Relaxed structures: Fm-3m KCl(100) on P-3m1 SrMg2N2(0001)

3 cells of KCl(100) on 5 of SrMg2N2(0001), with [001] along [1-100]; the film is strained by +0.0% and −3.8% in the plane and +0.7% along its normal. The learned potential PET-MAD placed the film on the substrate, for up to three pairs of terminations. DFT then relaxed up to 6 Å on each side of the interface, with the rest of the substrate held and the rest of the film rigid, and the same atoms of each slab alone.

The interface (18 Cl, 18 K, 30 Mg, 30 N and 15 Sr atoms), relaxed in r2SCAN+rVV10:
111
Lattice="0 6.24 0 -9.0067 -3.12 0 0 0 50.4" pbc="T T F"
Mg -7.206 -2.079 7.262
Mg -5.405 1.041 7.262
Mg -1.802 1.041 7.262
Mg -3.603 4.161 7.262
Mg -0.001 4.161 7.262
N -5.404 -1.041 7.846
N -7.206 2.079 7.846
N -3.603 2.079 7.846
N 0 2.079 7.846
N -1.802 5.199 7.846
Sr -8.998 -3.114 9.615
Sr -7.196 0.006 9.615
Sr -3.594 0.006 9.615
Sr -5.395 3.126 9.615
Sr -1.792 3.126 9.615
N -7.203 -2.08 11.406
N -9.005 1.04 11.406
N -5.402 1.04 11.406
N -1.799 1.04 11.406
N -3.601 4.16 11.406
Mg -5.404 -1.04 11.956
Mg -7.205 2.08 11.956
Mg -3.603 2.08 11.956
Mg 0 2.08 11.956
Mg -1.801 5.2 11.956
Mg -7.205 -2.08 13.61
Mg -5.404 1.04 13.61
Mg -1.801 1.04 13.61
Mg -3.603 4.16 13.61
Mg 0 4.16 13.61
N -5.404 -1.04 14.171
N -7.205 2.08 14.171
N -3.603 2.08 14.171
N 0 2.08 14.171
N -1.801 5.2 14.171
Sr -7.205 0 15.95
Sr -3.603 0 15.95
Sr 0 0 15.95
Sr -5.404 3.12 15.95
Sr -1.801 3.12 15.95
N -7.205 -2.08 17.729
N -5.404 1.04 17.729
N -1.801 1.04 17.729
N -3.603 4.16 17.729
N 0 4.16 17.729
Mg -5.404 -1.04 18.29
Mg -7.205 2.08 18.29
Mg -3.603 2.08 18.29
Mg 0 2.08 18.29
Mg -1.801 5.2 18.29
Mg -7.217 -2.092 19.942
Mg -5.393 1.028 19.942
Mg -1.801 1.058 19.956
Mg -3.582 4.164 19.954
Mg -0.02 4.165 19.954
N -5.4 -1.046 20.495
N -7.209 2.074 20.495
N -3.598 2.081 20.507
N -0.004 2.082 20.507
N -1.801 5.211 20.52
Sr -7.225 -0.012 22.204
Sr -5.385 3.107 22.203
Sr -3.568 0.014 22.311
Sr -0.035 0.015 22.314
Sr -1.8 3.144 22.408
N -7.193 -2.099 23.925
N -5.415 1.021 23.923
N -8.986 1.057 24.083
N -3.623 4.176 24.08
N -1.801 1.09 24.212
Mg -5.448 -1.044 24.47
Mg -7.159 2.076 24.471
Mg -8.896 -1.025 24.685
Mg -3.712 2.094 24.68
Mg -1.802 5.225 24.798
Cl -7.851 -1.107 27.523
K -1.81 1.939 27.515
Cl -4.777 2.012 27.527
Cl -1.81 5.08 27.518
K -4.789 -1.135 27.607
K -7.838 1.986 27.606
K -7.823 -1.125 30.672
Cl -4.816 -1.126 30.671
Cl -7.815 1.995 30.67
K -4.808 1.994 30.673
Cl -1.812 1.975 30.651
K -1.812 5.095 30.677
Cl -7.818 -1.134 33.798
K -4.816 -1.134 33.798
K -7.818 1.986 33.798
Cl -4.816 1.986 33.798
K -1.813 1.986 33.798
Cl -1.813 5.106 33.798
K -7.818 -1.134 36.939
Cl -4.816 -1.134 36.939
Cl -7.818 1.986 36.939
K -4.816 1.986 36.939
Cl -1.813 1.986 36.939
K -1.813 5.106 36.939
Cl -7.81 -1.13 40.076
K -4.808 -1.127 40.075
K -7.81 1.993 40.075
Cl -4.808 1.99 40.076
K -1.805 1.993 40.075
Cl -1.806 5.11 40.076
K -7.815 -1.129 43.184
Cl -4.813 -1.129 43.209
Cl -7.815 1.991 43.209
K -4.813 1.991 43.184
Cl -1.81 1.991 43.209
K -1.811 5.111 43.184

The strained slab of Fm-3m KCl(100) alone (18 Cl and 18 K atoms), relaxed in r2SCAN+rVV10:
36
Lattice="0 6.24 0 -9.0067 -3.12 0 0 0 28.8" pbc="T T F"
Cl -7.818 -1.128 6.564
K -4.818 -1.127 6.591
K -7.816 1.996 6.593
Cl -4.816 1.991 6.564
K -1.814 1.983 6.583
Cl -1.813 5.107 6.56
K -7.82 -1.134 9.693
Cl -4.819 -1.133 9.697
Cl -7.822 1.986 9.698
K -4.818 1.988 9.693
Cl -1.817 1.982 9.695
K -1.816 5.1 9.694
Cl -7.825 -1.14 12.829
K -4.822 -1.14 12.829
K -7.825 1.98 12.829
Cl -4.822 1.98 12.829
K -1.82 1.98 12.829
Cl -1.82 5.1 12.829
K -7.825 -1.14 15.969
Cl -4.822 -1.14 15.969
Cl -7.825 1.98 15.969
K -4.822 1.98 15.969
Cl -1.82 1.98 15.969
K -1.82 5.1 15.969
Cl -7.817 -1.136 19.107
K -4.814 -1.133 19.106
K -7.816 1.987 19.106
Cl -4.815 1.984 19.107
K -1.812 1.987 19.106
Cl -1.812 5.104 19.107
K -7.822 -1.136 22.214
Cl -4.819 -1.136 22.24
Cl -7.822 1.984 22.24
K -4.82 1.984 22.214
Cl -1.817 1.984 22.24
K -1.817 5.104 22.214
